Relaxed structures from a DFT study of the aqueous cleavage of the Si-Si bond of Si(SiH3)3-SiH3 (a cluster model of silicon) by OH⁻; 3 further explicit waters

They can include metastable forms and fragments. Learned potentials proposed many of the starting structures.

The reactants' complex (19 H, 4 O and 5 Si atoms, charge -1, singlet), relaxed in B3LYP-D4 in a continuum of water:
28
pbc="F F F"
Si 2.335 -0.042 -0.594
Si 0.226 -0.673 -1.401
Si -0.868 -2.212 -0.01
Si 0.592 -1.736 -3.46
Si -1.171 1.166 -1.813
O 0.442 3.113 1.001
O 0.067 1.267 2.82
O 1.166 -1.098 2.954
O -2.505 1.033 2.394
H 3.003 0.811 -1.614
H 3.165 -1.26 -0.393
H 2.274 0.708 0.682
H 0.058 -3.307 0.382
H -1.399 -1.567 1.215
H -2.009 -2.811 -0.755
H -0.698 -2.184 -4.05
H 1.249 -0.81 -4.421
H 1.467 -2.927 -3.29
H -0.405 2.281 -2.43
H -1.81 1.661 -0.567
H -2.249 0.763 -2.756
H -0.448 3.341 0.697
H 0.171 1.688 3.685
H 0.297 2.399 1.71
H 0.435 -1.714 3.105
H 0.727 -0.18 2.906
H -1.506 1.122 2.561
H -2.607 1.166 1.441

The products' complex (19 H, 4 O and 5 Si atoms, charge -1, singlet), relaxed in B3LYP-D4 in a continuum of water:
28
pbc="F F F"
Si 1.32 1.94 0.828
Si -0.56 0.855 -0.102
Si -2.027 0.438 1.701
Si -1.642 2.514 -1.392
Si 2.339 -2.011 1.9
O 2.15 -0.594 -2.178
O -1.354 -0.691 -3.349
O -1.096 -2.809 -0.101
O -0.202 -0.471 -0.962
H 0.895 3.192 1.518
H 2.03 1.103 1.837
H 2.322 2.32 -0.208
H -3.321 -0.138 1.236
H -1.461 -0.506 2.704
H -2.339 1.71 2.414
H -1.898 3.736 -0.577
H -2.958 2.05 -1.916
H -0.823 2.929 -2.567
H 3.076 -1.433 3.051
H 2.497 -3.487 1.91
H 0.903 -1.668 2.007
H 2.795 -0.81 -1.489
H -2.306 -0.74 -3.183
H 2.895 -1.469 0.637
H -0.739 -1.924 -0.408
H -0.829 -2.872 0.827
H 1.272 -0.553 -1.697
H -0.942 -0.612 -2.44

An intermediate (19 H, 4 O and 5 Si atoms, charge -1, singlet), relaxed in B3LYP-D4 in a continuum of water:
28
pbc="F F F"
Si 1.282 -1.415 2.087
Si 0.291 -0.726 0.091
Si -1.761 0.352 0.377
Si 0.4 -2.214 -1.697
Si -1.474 -2.901 0.974
O 0.192 4.144 -0.947
O 1.455 2.803 1.104
O 1.359 0.528 -0.508
O 0.356 1.936 -2.569
H 2.559 -0.689 2.387
H 1.632 -2.865 2.086
H 0.395 -1.167 3.257
H -2.331 0.146 1.738
H -1.679 1.836 0.19
H -2.775 -0.12 -0.608
H 1.046 -3.496 -1.302
H -0.95 -2.537 -2.237
H 1.196 -1.694 -2.855
H -0.994 -4.327 0.774
H -2.847 -3 0.336
H -1.864 -2.963 2.438
H -0.748 4.295 -0.765
H 0.836 2.671 1.838
H 0.957 3.347 0.444
H 1.466 1.292 0.107
H 0.773 1.358 -1.872
H 0.208 3.395 -1.596
H 1.02 2.012 -3.271

An intermediate (19 H, 4 O and 5 Si atoms, charge -1, singlet), relaxed in B3LYP-D4 in a continuum of water:
28
pbc="F F F"
Si 1.504 0.915 -0.713
Si 0.137 -0.521 0.517
Si 0.099 -2.765 -0.123
Si -0.165 -0.051 2.783
Si 2.657 -1.326 1.504
O -1.446 0.05 -0.153
O -2.192 2.75 -2.855
O -2.013 2.718 -0.03
O -1.716 -0.036 -2.869
H 0.778 1.922 -1.543
H 2.36 0.137 -1.651
H 2.41 1.682 0.187
H -1.108 -3.148 -0.92
H 0.116 -3.666 1.064
H 1.281 -3.112 -0.962
H -1.564 0.349 3.137
H 0.167 -1.222 3.642
H 0.709 1.077 3.211
H 3.798 -1.441 0.514
H 3.285 -0.443 2.563
H 2.727 -2.679 2.183
H -2.223 -0.403 0.213
H -2.012 1.792 -2.981
H -2.132 2.858 -1.881
H -1.789 1.752 -0.024
H -1.213 3.16 0.294
H -1.603 -0.055 -1.884
H -0.853 -0.295 -3.224
